Relaxed structures from a DFT study of randomly placed Y atoms on Al sites in YAl (Cmcm); 6.2 per 100 lattice sites, or 12% of the Al sites

They can include metastable forms, forms that only their symmetry keeps from distorting, and reference structures, such as a clean host or a free molecule. Many lattices were held, and may come from another functional. Learned potentials proposed many of the starting structures, and made any amorphous part.

A periodic cell (84 Al and 108 Y atoms), relaxed in PBEsol with the lattice free:
192
Lattice="-13.0259 5.8349 0.0231 -3.6931 -11.6479 -13.652 -3.7075 -11.5819 13.5975" pbc="T T T"
Y -13.073 -7.694 -12.786
Al -5.716 -10.876 -12.441
Y -11.064 -9.75 -10.572
Al -11.484 -6.651 -10.384
Y -14.85 -9.895 -10.256
Al -14.557 -6.613 -10.252
Y -3.683 -9.918 -10.175
Al -5.782 -12.346 -10.087
Y -7.402 -9.765 -10.064
Y -9.374 -7.658 -8.258
Y -14.811 -1.871 -8.158
Al -12.602 -10.74 -8.104
Y -16.654 -7.514 -8.071
Al -7.66 -5.093 -8.066
Al -14.602 -5.002 -7.982
Y -11.082 -4.811 -8.038
Y -11.208 -13.588 -7.942
Al -9.534 -10.809 -7.895
Al -5.586 -10.8 -7.889
Al -16.764 -10.748 -7.896
Y -12.949 -7.628 -7.845
Y -7.496 -13.357 -7.655
Y -5.567 -7.569 -7.736
Y -5.602 -4.102 -5.985
Y -3.588 -9.808 -5.844
Al -7.846 -6.668 -5.809
Al -3.394 -6.617 -5.757
Y -5.543 -15.6 -5.708
Y -13.121 -12.421 -5.705
Al -5.402 -12.378 -5.733
Y -7.518 -9.895 -5.66
Al -14.921 -6.604 -5.7
Y -9.256 -3.841 -5.712
Al -13.412 -0.768 -5.66
Y -9.408 -15.629 -5.558
Al -9.553 -12.352 -5.609
Al -16.486 -12.346 -5.623
Y -14.836 -9.745 -5.646
Y -11.075 -9.644 -5.593
Al -10.889 -6.542 -5.616
Y -13.036 -4.014 -5.483
Y -5.604 -7.682 -3.763
Y -3.953 -1.874 -3.718
Y -11.041 -1.84 -3.712
Al -3.999 -5.094 -3.602
Y -18.627 -13.409 -3.519
Y -7.411 -13.318 -3.522
Al -5.372 -10.835 -3.533
Al -12.781 0.767 -3.525
Al -7.308 -16.61 -3.435
Al -16.873 -10.816 -3.414
Y -16.757 -7.667 -3.45
Y -12.98 -7.511 -3.406
Al -15.05 -5.057 -3.435
Al -10.954 -4.991 -3.351
Y -7.449 -4.9 -3.428
Al -11.33 -16.702 -3.347
Al -14.555 -16.599 -3.262
Y -11.16 -13.464 -3.284
Al -9.431 -10.791 -3.349
Al -12.768 -10.729 -3.319
Y -14.949 -1.788 -3.312
Y -9.451 1.004 -3.259
Y -9.291 -7.644 -3.215
Y -14.833 -13.365 -3.124
Y -7.491 -1.601 -3.115
Y -1.888 -4.255 -1.459
Y -9.259 -15.6 -1.358
Y -16.773 -15.674 -1.308
Y -14.857 -9.821 -1.31
Y -7.275 -9.842 -1.302
Al -4.054 -6.657 -1.342
Y -1.816 -0.954 -1.3
Al -11.043 -18.25 -1.175
Al -7.427 -18.232 -1.199
Al -16.92 -12.386 -1.18
Al -5.463 -12.423 -1.231
Al -9.266 -12.334 -1.173
Y -3.726 -9.777 -1.236
Al -15.05 -6.626 -1.188
Y -13.074 -4.21 -1.157
Y -5.413 -3.851 -1.217
Al -5.213 -0.68 -1.197
Y -7.421 -21.364 -1.087
Al -14.654 -18.213 -1.093
Y -5.597 -15.655 -1.055
Al -12.84 -12.28 -1.078
Al -11.166 -6.573 -1.087
Al -7.127 -6.626 -1.113
Y -11.115 -9.728 -0.953
Y -12.742 -0.877 -1.047
Al -9.608 -0.869 -0.982
Y -12.858 -15.657 -0.86
Y -9.369 -3.971 -0.872
Y -7.294 1.742 -0.888
Y -11.444 1.998 -0.893
Y -14.926 -13.499 0.768
Y -7.455 -13.488 0.934
Y -7.333 -1.793 0.863
Y -9.255 -19.385 1.027
Al -15.072 -16.701 0.989
Al -7.736 -16.687 1.045
Al -5.498 -10.918 1.031
Y -14.979 -1.944 0.988
Al -5.089 0.899 1.036
Al -10.669 -16.679 1.079
Al -18.505 -16.584 1.094
Y -11.007 -13.372 1.105
Al -16.463 -10.857 1.07
Al -8.999 -10.786 1.085
Al -13.252 -10.747 1.069
Y -16.705 -7.723 1.051
Y -13.111 -7.564 1.101
Y -9.171 -7.573 1.069
Al -15.113 -5.102 1.1
Al -7.134 -5.073 1.092
Y -3.652 -5.04 1.117
Y -3.605 -1.838 1.113
Al -9.404 0.759 1.075
Y -12.865 -19.127 1.18
Y -18.628 -13.342 1.201
Y -5.606 -7.794 1.165
Al -11.242 -5.048 1.182
Al -13.415 0.934 1.291
Y -13.088 4.085 1.473
Y -11.167 -1.771 1.608
Y -12.897 -15.909 2.962
Y -5.596 -15.925 3.075
Y -11.103 -9.846 3.142
Y -9.086 -3.975 3.14
Y -16.677 -15.463 3.205
Y -13.254 -3.94 3.202
Y -13.255 -12.6 3.343
Al -16.516 -12.381 3.342
Al -11.113 -6.616 3.283
Al -8.945 -0.692 3.311
Al -7.678 -18.262 3.398
Al -10.77 -18.216 3.383
Y -5.662 -12.655 3.443
Al -9.143 -12.368 3.391
Al -14.992 -6.653 3.416
Al -7.331 -6.648 3.433
Y -5.584 -0.859 3.383
Al -13.42 -0.651 3.42
Y -7.354 -9.775 3.458
Y -9.187 -15.508 3.56
Y -3.74 -10.071 3.569
Y -14.952 -9.74 3.59
Y -3.643 -6.827 3.624
Y -5.6 -4.14 3.61
Y -2.009 -3.789 3.744
Y -11.168 -1.443 5.318
Y -11.143 -13.491 5.513
Al -7.123 -16.615 5.61
Al -9.428 -10.76 5.633
Al -17.093 -10.717 5.632
Al -12.654 -10.727 5.608
Y -12.937 -7.566 5.562
Y -9.362 -7.601 5.629
Y -11.177 -4.746 5.584
Al -7.644 -5.07 5.701
Al -14.552 -4.944 5.723
Al -5.747 -10.858 5.772
Y -7.564 -13.389 5.939
Y -5.722 -7.584 5.902
Y -16.63 -7.5 5.867
Al -3.8 -4.973 5.899
Y -14.934 -13.037 6.008
Y -14.698 -1.817 5.957
Y -14.856 -9.798 7.628
Y -3.658 -9.765 7.678
Al -9.67 -12.329 7.894
Al -12.609 -12.235 7.898
Y -11.082 -9.577 7.942
Al -14.578 -6.477 7.921
Al -5.533 -12.321 8.001
Y -7.493 -9.845 8.04
Al -7.636 -6.626 8.01
Al -11.139 -6.468 8.044
Al -3.744 -6.512 7.97
Y -9.247 -4.026 8.029
Y -5.577 -15.499 8.093
Y -12.869 -3.849 8.266
Y -16.485 -7.67 9.938
Al -5.196 -10.669 10.06
Y -5.556 -7.504 10.115
Al -9.464 -10.751 10.22
Al -15.116 -4.918 10.178
Y -9.381 -7.659 10.308
Y -12.984 -7.281 10.427
Y -7.288 -9.71 12.212
Al -15.192 -6.493 12.512

A periodic cell (84 Al and 108 Y atoms), relaxed in PBEsol with the lattice free:
192
Lattice="12.8756 -5.8552 -0.012 -0.0048 -0.0464 -18.2932 5.4908 17.4905 0.0492" pbc="T T T"
Y 9.204 3.79 -17.49
Y 7.337 -1.976 -17.387
Y 11.061 -1.969 -17.379
Al 9.299 0.722 -17.362
Y 3.504 9.787 -17.366
Y 5.486 15.608 -17.411
Y 5.407 4.259 -17.324
Al 7.524 6.577 -17.266
Al 5.466 12.307 -17.254
Al 14.561 6.598 -17.176
Al 3.339 6.665 -17.177
Al 16.503 12.334 -17.208
Al 1.704 0.763 -17.143
Y 12.684 0.82 -17.113
Y 6.167 0.957 -17.131
Y 10.784 6.649 -17.085
Y 14.648 9.745 -17.111
Al 12.962 12.392 -17.124
Y 1.807 3.979 -17.004
Y 11.133 9.923 -16.96
Y 3.704 -1.709 -16.875
Y 12.793 4.118 -16.908
Y 7.394 9.729 -16.855
Al 9.37 12.519 -16.927
Y 3.834 1.821 -15.107
Y 5.467 7.561 -15.098
Y 16.572 7.7 -15.119
Al 5.181 10.861 -15.006
Y 9.283 -4.193 -14.945
Y 12.688 -3.976 -14.932
Y 9.233 -0.915 -14.899
Y 7.46 4.839 -14.895
Al 3.792 5.017 -14.881
Al 14.98 5.032 -14.915
Al 16.694 10.802 -14.936
Y 7.235 13.348 -14.888
Al 6.906 16.644 -14.937
Al 5.836 -0.88 -14.795
Al 12.625 -0.841 -14.753
Y 10.84 1.965 -14.766
Al 12.965 10.796 -14.758
Al 9.356 10.885 -14.753
Al 10.707 5.008 -14.674
Y 12.889 7.547 -14.712
Y 14.691 1.699 -14.631
Y 11.239 13.442 -14.633
Y 9.095 7.676 -14.515
Y 7.489 1.652 -14.357
Y 7.213 9.81 -12.877
Y 9.07 15.538 -12.931
Y 12.841 3.996 -12.761
Al 15.01 6.579 -12.693
Y 3.739 9.669 -12.698
Y 14.861 9.683 -12.679
Al 5.214 12.493 -12.693
Al 5.254 0.671 -12.572
Y 2.015 0.898 -12.61
Al 3.948 6.514 -12.604
Al 9.099 12.364 -12.582
Al 12.529 0.741 -12.515
Y 5.318 3.768 -12.533
Y 1.796 4.245 -12.505
Al 6.972 6.556 -12.486
Al 13.287 12.332 -12.492
Al 16.448 12.336 -12.51
Y 5.417 15.672 -12.461
Y 11.112 -2.045 -12.422
Y 7.456 -1.878 -12.356
Al 10.996 6.56 -12.425
Y 11.113 9.861 -12.383
Al 9.568 0.689 -12.335
Y 9.127 4.009 -12.189
Y 11.164 13.103 -10.464
Y 7.354 13.641 -10.468
Y 14.73 1.557 -10.439
Y 7.361 1.661 -10.385
Al 8.896 10.763 -10.374
Y 12.787 -4.052 -10.293
Y 5.116 -1.065 -10.273
Y 14.689 4.873 -10.3
Y 8.988 7.578 -10.311
Y 12.956 7.597 -10.296
Al 1.844 -0.777 -10.202
Al 12.677 -0.798 -10.189
Al 3.851 5.007 -10.212
Al 6.974 5.004 -10.209
Al 11.196 5.005 -10.212
Y 16.523 7.658 -10.186
Al 13.332 10.735 -10.239
Al 16.355 10.806 -10.187
Y 5.679 10.88 -10.236
Y 9.263 -4.009 -10.109
Al 9.406 -0.81 -10.119
Y 5.419 7.649 -10.122
Y 11.103 1.879 -10.008
Y 3.67 1.816 -9.942
Y 11.074 9.78 -8.317
Y 7.344 -1.94 -8.066
Y 1.825 3.98 -8.116
Y 9.09 4.024 -8.07
Al 11.016 6.587 -8.068
Al 13.051 0.731 -7.969
Al 1.491 0.774 -7.951
Al 3.571 6.568 -7.953
Al 12.832 12.329 -7.98
Y 9.082 12.537 -7.985
Y 5.502 15.557 -7.999
Al 11.233 -5.103 -7.928
Al 5.815 0.789 -7.915
Al 9.002 0.781 -7.923
Al 7.218 6.572 -7.914
Al 14.729 6.623 -7.877
Y 11.044 -1.826 -7.785
Y 5.462 3.973 -7.836
Y 12.89 3.961 -7.835
Y 3.682 9.812 -7.802
Al 5.5 12.476 -7.808
Y 7.351 9.749 -7.688
Y 14.81 9.827 -7.723
Y 3.548 -1.596 -7.621
Y 3.628 1.738 -5.859
Y 11.053 1.673 -5.793
Al 10.992 4.985 -5.793
Y 12.778 7.671 -5.808
Al 9.673 10.613 -5.801
Y 9.207 -4.14 -5.731
Al 8.944 -0.885 -5.702
Al 13.13 -0.821 -5.744
Al 5.77 -0.706 -5.69
Y 14.751 1.858 -5.724
Al 3.493 5.013 -5.717
Al 7.302 5.002 -5.679
Y 9.225 7.495 -5.712
Y 5.391 7.595 -5.654
Al 12.649 10.819 -5.722
Y 11.206 13.558 -5.743
Y 12.87 -3.955 -5.581
Al 14.763 5.103 -5.648
Al 16.831 10.809 -5.57
Al 5.331 10.94 -5.56
Y 7.111 13.635 -5.588
Al 6.985 16.782 -5.563
Y 7.363 1.875 -5.501
Y 16.521 7.647 -5.456
Y 12.847 3.895 -3.649
Y 7.359 9.715 -3.646
Y 9.166 15.764 -3.626
Y 11.108 -1.85 -3.546
Al 9.283 0.639 -3.526
Al 13.002 0.699 -3.535
Al 11.248 6.526 -3.501
Al 7.244 6.575 -3.507
Y 14.655 9.867 -3.499
Y 9.177 12.454 -3.55
Al 1.984 0.812 -3.39
Al 5.27 0.819 -3.441
Y 1.862 3.935 -3.441
Y 5.364 4.069 -3.419
Y 9.265 4.071 -3.441
Al 14.375 6.635 -3.424
Al 3.504 6.653 -3.403
Y 11.134 9.695 -3.368
Al 12.748 12.419 -3.397
Al 16.551 12.4 -3.385
Y 7.202 -1.861 -3.326
Al 5.699 12.397 -3.269
Y 3.595 9.945 -3.23
Y 5.588 15.648 -3.109
Y 7.408 1.834 -1.522
Y 11.065 1.778 -1.42
Y 9.175 7.445 -1.41
Al 9.229 -0.821 -1.268
Y 14.603 1.93 -1.253
Al 7.297 5.028 -1.274
Y 12.902 -4.081 -1.21
Y 9.192 -4.029 -1.244
Al 5.228 -0.76 -1.17
Al 13.036 -0.834 -1.25
Al 11.309 4.972 -1.244
Al 14.31 5.078 -1.164
Y 16.46 7.504 -1.223
Al 16.363 10.831 -1.161
Al 2.136 -0.755 -1.115
Al 3.372 5.142 -1.138
Y 5.49 7.628 -1.127
Y 12.794 7.765 -1.132
Al 5.736 10.778 -1.112
Al 12.874 10.894 -1.126
Y 3.645 1.914 -1.005
Y 9.127 10.72 -0.979
Y 11.056 13.488 -1.028
Y 7.429 13.561 -0.938

A periodic cell (84 Al and 108 Y atoms), relaxed in PBEsol with the lattice free:
192
Lattice="0.0193 11.6835 -13.6422 0.0036 -11.6945 -13.6512 -14.7056 -0.0126 0.0122" pbc="T T T"
Al -8.945 0.769 -26.275
Al -1.583 0.68 -26.084
Al -13.007 0.838 -26.047
Y -3.692 1.836 -24.117
Y -10.956 1.846 -24.038
Y -5.575 -0.863 -23.926
Al -12.679 -0.746 -23.918
Y -9.063 -0.872 -23.788
Al -1.963 -0.733 -23.76
Y 0.02 1.787 -23.662
Y -7.412 1.904 -23.555
Y -12.786 3.938 -21.834
Y -5.469 4.005 -21.807
Al -6.933 -4.834 -21.583
Y -11.187 -1.985 -21.644
Y -14.656 -1.719 -21.647
Al -12.581 0.786 -21.589
Al -2.07 0.835 -21.553
Al -5.05 0.865 -21.552
Y -3.666 -1.911 -21.48
Al -9.635 0.848 -21.442
Y -9.21 3.983 -21.351
Y -1.865 4.034 -21.427
Y -7.356 -1.68 -21.106
Y -7.214 1.8 -19.644
Y -1.765 -4.057 -19.478
Y -14.623 1.804 -19.494
Y -7.136 -6.69 -19.35
Al -14.456 -6.542 -19.384
Y -9.251 -4.131 -19.42
Al -11.282 -6.608 -19.306
Al -3.73 -6.587 -19.308
Y -12.825 -3.894 -19.257
Al -9.716 -0.86 -19.321
Al -12.773 -0.763 -19.3
Al -1.837 -0.762 -19.328
Al -14.386 4.986 -19.326
Al -11.526 4.953 -19.269
Al -6.915 4.983 -19.265
Al -3.953 5.003 -19.297
Al -5.229 -0.674 -19.194
Y -5.428 -3.896 -19.052
Y -11.209 1.913 -19.085
Y -3.61 1.898 -19.089
Y -7.478 -1.872 -17.385
Y -9.202 4.279 -17.321
Y -1.718 -7.568 -17.229
Y -1.801 4.023 -17.237
Y -9.316 -7.668 -17.142
Al -3.436 -5.075 -17.06
Al -14.67 -5.041 -17.061
Y -14.687 -1.896 -17.14
Al -5.655 0.844 -17.07
Al -1.476 0.807 -17.065
Y -8.874 0.913 -17.073
Y -11.42 6.839 -17.061
Y -12.952 -7.693 -16.98
Al -11.127 -5.005 -16.998
Al -7.456 -5.027 -16.998
Y -3.503 -1.799 -16.997
Al -13.13 0.772 -16.967
Al -7.083 6.549 -17.002
Al -14.647 6.558 -17.028
Al -3.807 6.556 -17.025
Y -5.29 -7.696 -16.864
Y -11.122 -1.768 -16.825
Y -5.55 3.909 -16.769
Y -12.904 3.933 -16.711
Y -7.361 -9.816 -15.069
Y -9.134 7.733 -14.993
Al -7.508 -6.633 -14.889
Y -3.566 1.729 -14.926
Y -1.858 7.765 -14.896
Y -11.073 -9.919 -14.84
Al -3.319 -6.665 -14.78
Al -11.008 -6.648 -14.833
Al -0.12 -6.572 -14.773
Y -9.129 -3.921 -14.801
Y -1.799 -3.93 -14.84
Y -5.748 -0.99 -14.821
Al -1.585 -0.771 -14.754
Y -11.055 1.759 -14.829
Al -7.599 4.97 -14.773
Al -3.347 4.98 -14.783
Y -14.693 -9.761 -14.708
Y -5.462 -4.325 -14.706
Y -12.923 -4.066 -14.651
Al -13.184 -0.794 -14.691
Al -9.02 -0.81 -14.699
Al -10.738 5.038 -14.739
Al -0.337 5.053 -14.731
Y -0.024 1.896 -14.569
Y -5.472 7.409 -14.567
Y -3.682 -9.829 -14.544
Y -7.282 1.834 -14.389
Y -12.963 7.398 -14.376
Y -7.499 9.695 -12.776
Y -9.143 -7.847 -12.703
Y -11.069 -1.9 -12.688
Y -5.403 4.064 -12.672
Y -5.525 -7.511 -12.589
Al -10.842 -5.166 -12.599
Y -3.536 -1.957 -12.602
Y -12.829 4.121 -12.563
Al -7.693 6.521 -12.583
Y -10.906 9.837 -12.564
Al -6.062 -10.632 -12.51
Y -1.732 -7.812 -12.488
Y -12.884 -7.591 -12.463
Al -7.579 -5.157 -12.541
Al -3.35 -5.141 -12.515
Al -0.232 -5.045 -12.467
Al -9.452 0.685 -12.499
Al -5.111 0.747 -12.474
Al -12.708 0.821 -12.482
Al -2.002 0.757 -12.462
Y -9.258 3.831 -12.465
Al -3.333 6.524 -12.472
Al -10.642 6.586 -12.497
Al -0.382 6.612 -12.41
Y -3.385 9.668 -12.363
Y -0.007 -1.757 -12.265
Y -1.842 3.873 -12.326
Y -7.406 -1.795 -12.183
Y -0.047 9.772 -12.207
Y -5.455 -4.157 -10.513
Y -12.757 7.647 -10.499
Y -5.54 7.555 -10.536
Y -12.852 -4.123 -10.419
Y -9.261 -3.906 -10.394
Y -7.301 1.5 -10.351
Al -10.728 -6.7 -10.331
Al -7.641 -6.707 -10.324
Al -3.438 -6.689 -10.251
Al -12.549 -0.792 -10.257
Al -5.155 -0.834 -10.272
Al -0.217 -6.66 -10.197
Al -9.542 -0.77 -10.229
Al -2.092 -0.778 -10.211
Y 0.003 1.742 -10.246
Y -10.958 1.931 -10.176
Al -14.68 5.079 -10.22
Al -10.942 5.055 -10.213
Al -3.759 5.061 -10.206
Y -1.879 -4.008 -10.105
Y -3.698 1.939 -10.132
Y -7.32 4.863 -10.119
Y -9.113 7.557 -10.006
Y -1.917 7.654 -9.953
Y -14.622 -1.843 -8.233
Y -7.364 -1.656 -8.201
Y -12.876 3.967 -8.079
Al -14.598 -5.135 -8.035
Al -3.853 -5.104 -7.993
Y -7.362 -4.954 -7.985
Al -5.404 0.685 -7.993
Al -1.921 0.727 -7.992
Al -12.788 0.782 -8.031
Al -9.203 0.807 -7.965
Al -11.329 6.59 -7.973
Al -14.39 6.722 -8.01
Y -11.007 -5.005 -7.861
Y -3.734 -1.955 -7.865
Y -5.301 3.869 -7.934
Y -1.818 4.169 -7.921
Al -3.986 6.642 -7.898
Y -9.388 3.995 -7.814
Y -10.992 -1.73 -7.736
Al -1.609 -0.888 -5.873
Y -14.683 1.959 -5.935
Y -13.162 -3.846 -5.811
Al -13.126 -0.648 -5.786
Y -7.271 1.76 -5.76
Y -3.741 1.877 -5.793
Y -1.864 -4.187 -5.741
Al -5.643 -0.787 -5.726
Al -8.923 -0.741 -5.712
Y -11.033 1.836 -5.709
Y -5.449 -3.946 -5.615
Y -9.051 -3.985 -5.417
Y -3.596 -1.899 -3.652
Y -11.024 -1.58 -3.692
Y -14.677 -1.982 -3.537
Al -13.052 0.849 -3.52
Al -9.182 0.822 -3.521
Al -5.331 0.763 -3.474
Y -7.325 -1.825 -3.386
Y -1.82 0.809 -3.427
Al -9.273 -0.716 -1.271
Y -13.076 -0.92 -1.13
Y -5.232 -0.866 -1.027
Al -1.758 -0.841 -1.024

A periodic cell (96 Al and 96 Y atoms), relaxed in PBEsol with the lattice free:
192
Lattice="-14.8373 5.5496 0.0011 -4.2393 -11.1023 -12.585 -4.2405 -11.1003 12.5836" pbc="T T T"
Al -6.36 -10.299 -11.536
Y -14.838 -7.138 -11.535
Al -6.359 -11.906 -9.439
Y -12.718 -9.517 -9.439
Y -8.479 -9.517 -9.439
Y -4.24 -9.516 -9.439
Al -16.957 -6.356 -9.438
Al -12.718 -6.356 -9.438
Al -8.479 -6.355 -9.438
Y -14.838 -3.966 -9.439
Y -12.719 -12.688 -7.341
Y -8.479 -12.688 -7.341
Al -19.077 -10.299 -7.341
Al -14.838 -10.299 -7.341
Al -10.599 -10.299 -7.342
Al -6.36 -10.299 -7.342
Y -19.077 -7.138 -7.34
Y -14.838 -7.138 -7.341
Y -10.599 -7.138 -7.34
Y -6.36 -7.138 -7.341
Al -16.958 -4.749 -7.341
Al -12.718 -4.749 -7.341
Al -8.479 -4.748 -7.341
Y -16.957 -1.588 -7.34
Y -10.599 -15.067 -5.244
Y -6.36 -15.067 -5.245
Al -19.077 -11.906 -5.243
Al -14.838 -11.906 -5.243
Al -10.599 -11.906 -5.243
Al -6.359 -11.906 -5.244
Y -16.958 -9.517 -5.244
Y -12.719 -9.516 -5.244
Y -8.479 -9.516 -5.244
Y -4.24 -9.516 -5.245
Al -16.957 -6.356 -5.243
Al -12.718 -6.355 -5.243
Al -8.479 -6.355 -5.244
Al -4.239 -6.355 -5.244
Y -14.838 -3.966 -5.244
Y -10.599 -3.966 -5.244
Y -6.359 -3.965 -5.244
Al -14.837 -0.805 -5.243
Al -16.958 -15.849 -3.147
Al -12.719 -15.849 -3.147
Al -8.48 -15.849 -3.148
Y -21.197 -12.689 -3.145
Y -16.958 -12.688 -3.145
Y -12.719 -12.688 -3.146
Y -8.479 -12.688 -3.146
Al -19.077 -10.299 -3.146
Al -14.838 -10.299 -3.146
Al -10.599 -10.298 -3.147
Al -6.36 -10.298 -3.147
Y -19.077 -7.138 -3.145
Y -14.838 -7.138 -3.145
Y -10.599 -7.137 -3.146
Y -6.359 -7.137 -3.146
Al -16.957 -4.748 -3.146
Al -12.718 -4.748 -3.146
Al -8.479 -4.748 -3.147
Al -4.24 -4.748 -3.147
Y -16.957 -1.587 -3.145
Y -12.718 -1.587 -3.146
Y -8.479 -1.586 -3.146
Y -4.239 -1.586 -3.146
Al -14.838 0.802 -3.146
Y -8.48 -20.617 -1.051
Al -16.958 -17.456 -1.049
Al -12.719 -17.456 -1.049
Al -8.479 -17.456 -1.05
Y -19.078 -15.067 -1.05
Y -14.839 -15.067 -1.05
Y -10.599 -15.066 -1.05
Y -6.36 -15.066 -1.05
Al -19.077 -11.906 -1.048
Al -14.838 -11.905 -1.049
Al -10.598 -11.905 -1.049
Al -6.359 -11.905 -1.049
Y -16.958 -9.516 -1.049
Y -12.718 -9.516 -1.049
Y -8.479 -9.516 -1.049
Y -4.24 -9.516 -1.05
Al -16.957 -6.355 -1.048
Al -12.718 -6.355 -1.048
Al -8.479 -6.354 -1.049
Al -4.239 -6.354 -1.049
Y -14.838 -3.965 -1.049
Y -10.598 -3.965 -1.049
Y -6.359 -3.965 -1.05
Y -2.12 -3.965 -1.05
Al -14.837 -0.805 -1.048
Al -10.598 -0.804 -1.049
Al -6.359 -0.804 -1.049
Al -2.12 -0.804 -1.049
Y -12.718 1.585 -1.049
Y -8.479 1.585 -1.049
Y -14.839 -18.238 1.048
Y -10.6 -18.238 1.048
Al -21.198 -15.849 1.048
Al -16.959 -15.849 1.048
Al -12.719 -15.849 1.048
Al -8.48 -15.848 1.047
Y -21.198 -12.688 1.049
Y -16.958 -12.688 1.049
Y -12.719 -12.688 1.049
Y -8.479 -12.687 1.049
Al -19.078 -10.298 1.049
Al -14.838 -10.298 1.048
Al -10.599 -10.298 1.048
Al -6.36 -10.298 1.048
Y -19.077 -7.137 1.05
Y -14.838 -7.137 1.05
Y -10.598 -7.137 1.049
Y -6.36 -7.137 1.049
Al -16.958 -4.748 1.049
Al -12.718 -4.747 1.049
Al -8.479 -4.747 1.048
Al -4.24 -4.747 1.048
Y -16.957 -1.587 1.05
Y -12.718 -1.586 1.05
Y -8.479 -1.586 1.049
Y -4.24 -1.586 1.049
Al -14.838 0.803 1.049
Al -10.599 0.803 1.049
Al -6.36 0.803 1.048
Y -14.838 3.964 1.05
Al -8.48 -17.455 3.145
Y -14.839 -15.066 3.145
Y -10.6 -15.066 3.145
Y -6.36 -15.066 3.145
Al -19.077 -11.905 3.146
Al -14.838 -11.905 3.146
Al -10.599 -11.905 3.146
Al -6.359 -11.904 3.146
Y -16.958 -9.516 3.146
Y -12.718 -9.515 3.145
Y -8.479 -9.515 3.146
Y -4.24 -9.515 3.145
Al -16.957 -6.355 3.146
Al -12.718 -6.354 3.147
Al -8.479 -6.354 3.146
Al -4.24 -6.354 3.146
Y -14.838 -3.965 3.146
Y -10.599 -3.965 3.146
Y -6.359 -3.965 3.146
Y -2.12 -3.965 3.145
Al -14.837 -0.804 3.147
Al -10.598 -0.804 3.147
Al -6.359 -0.804 3.147
Y -12.718 1.585 3.146
Al -8.48 -15.848 5.242
Y -16.958 -12.687 5.243
Y -12.719 -12.687 5.243
Y -8.48 -12.687 5.243
Al -19.078 -10.298 5.243
Al -14.838 -10.298 5.243
Al -10.599 -10.297 5.243
Al -6.36 -10.297 5.243
Y -19.077 -7.137 5.244
Y -14.838 -7.137 5.244
Y -10.599 -7.136 5.244
Y -6.36 -7.136 5.244
Al -16.958 -4.747 5.244
Al -12.718 -4.747 5.244
Al -8.479 -4.747 5.243
Al -4.24 -4.747 5.243
Y -16.958 -1.587 5.245
Y -12.718 -1.586 5.245
Y -6.36 -15.065 7.339
Al -14.838 -11.905 7.34
Al -10.599 -11.904 7.34
Al -6.36 -11.904 7.34
Y -16.958 -9.515 7.34
Y -12.719 -9.515 7.34
Y -8.479 -9.515 7.34
Y -4.24 -9.515 7.34
Al -16.957 -6.354 7.341
Al -12.718 -6.354 7.341
Al -8.479 -6.354 7.341
Al -4.24 -6.354 7.341
Y -14.838 -3.965 7.341
Y -10.599 -3.965 7.341
Al -14.839 -10.298 9.437
Al -10.6 -10.297 9.437
Al -6.36 -10.297 9.438
Y -19.078 -7.137 9.439
Y -14.838 -7.136 9.439
Y -10.599 -7.136 9.439
Y -6.36 -7.136 9.439
Al -16.958 -4.747 9.438
Y -8.48 -9.515 11.534
Al -16.958 -6.354 11.536
